Relaxed structures: ScSi on InGaAs2(001)

The contact is strained to fit the semiconductor's face, in one or more orientations, and the learned potential PET-MAD chose the terminations. DFT then relaxed each cell, with the semiconductor's middle held.

A periodic cell with two interfaces (As37Ga16In17Sc32Si20), relaxed in r2SCAN:
122
Lattice="8.3083 0 0 0 8.3083 0 0.434 0.5297 38.9213" pbc="T T T"
As 2.077 0 0
As 6.231 0 0
As 2.077 4.154 0
As 6.231 4.154 0
In 2.077 2.077 1.597
In 6.231 2.077 1.597
In 2.077 6.231 1.597
In 6.231 6.231 1.597
As 4.154 2.077 3.195
As 8.308 2.077 3.195
As 4.154 6.231 3.195
As 8.308 6.231 3.195
Ga 4.154 4.154 4.557
Ga 8.308 4.154 4.557
Ga 4.154 8.308 4.557
Ga 8.308 8.308 4.557
As 2.088 4.152 5.937
As 6.231 4.167 5.859
As 2.082 8.333 5.91
As 6.23 8.323 5.972
In 6.307 2.18 7.52
In 6.245 6.161 7.516
In 2.182 6.272 7.51
In 2.049 2.064 7.56
As 8.382 6.197 9.034
As 4.193 2.249 9.083
As 8.307 2.139 9.261
As 4.225 6.25 9.27
Sc 7.235 8.208 10.282
Ga 3.935 0.173 10.41
Ga 3.324 4.161 10.526
Ga 0.632 4.271 10.487
Ga 1.571 8.335 11.083
As 5.968 0.196 12.624
As 7.658 5.151 12.632
As 4.361 3.492 12.722
As 1.019 1.834 12.854
As 2.639 6.782 12.901
Sc 1.846 4.3 13.235
Sc 5.171 5.986 13.248
Sc 3.47 1.009 13.308
Sc 6.837 2.668 13.272
Sc 0.151 7.624 13.362
Sc 0.99 1.825 15.539
Sc 4.332 3.515 15.484
Sc 7.66 5.142 15.457
Sc 5.991 8.487 15.456
Sc 2.679 6.828 15.56
Si 3.503 1.02 16.104
Si 6.816 2.67 16.083
Si 1.844 4.326 16.099
Si 5.175 5.993 16.078
Si 8.483 7.642 16.129
Si 5.166 1.845 17.674
Si 8.486 3.506 17.676
Si 3.514 5.157 17.68
Si 6.83 6.817 17.672
Si 1.842 8.491 17.701
Sc 7.654 1.01 18.337
Sc 6.001 4.332 18.336
Sc 1.019 5.992 18.345
Sc 4.342 7.659 18.334
Sc 2.677 2.675 18.353
Sc 5.168 1.85 20.469
Sc 8.504 3.504 20.466
Sc 3.519 5.161 20.475
Sc 6.838 6.832 20.468
Sc 1.848 8.497 20.48
Si 7.664 1.028 21.115
Si 6.011 4.331 21.125
Si 1.025 5.982 21.124
Si 4.337 7.675 21.124
Si 2.683 2.677 21.159
Si 1.019 1.848 22.719
Si 4.355 3.499 22.731
Si 7.683 5.154 22.715
Si 2.678 6.822 22.68
Si 5.993 8.518 22.699
Sc 6.841 2.683 23.333
Sc 5.186 6.007 23.263
Sc 8.49 7.659 23.267
Sc 3.499 1.009 23.377
Sc 1.856 4.316 23.367
Sc 2.67 6.716 25.442
Sc 0.98 1.913 25.527
Sc 4.388 3.608 25.51
Sc 6.107 8.528 25.488
Sc 7.689 5.215 25.618
As 5.163 6.069 25.922
As 0.294 7.724 25.931
As 6.838 2.757 26.122
As 1.883 4.339 26.255
In 3.518 0.79 26.823
In 7.064 6.945 28.168
In 6.041 1.343 28.354
In 2.209 2.532 28.54
In 2.673 6.757 28.487
Sc 6.609 4.581 29.736
As 4.454 2.691 30.146
As 8.455 2.619 30.179
As 4.772 6.636 30.215
As 0.563 6.73 30.25
Ga 0.403 0.514 31.605
Ga 4.586 0.495 31.553
Ga 0.561 4.67 31.63
Ga 4.545 4.709 31.742
As 2.509 0.535 32.959
As 6.639 0.535 32.977
As 6.722 4.683 32.994
As 2.521 4.667 33.057
In 2.511 2.607 34.599
In 6.665 2.607 34.599
In 2.511 6.761 34.599
In 6.665 6.761 34.599
As 0.434 2.607 36.196
As 4.588 2.607 36.196
As 0.434 6.761 36.196
As 4.588 6.761 36.196
Ga 0.434 0.53 37.559
Ga 4.588 0.53 37.559
Ga 0.434 4.684 37.559
Ga 4.588 4.684 37.559
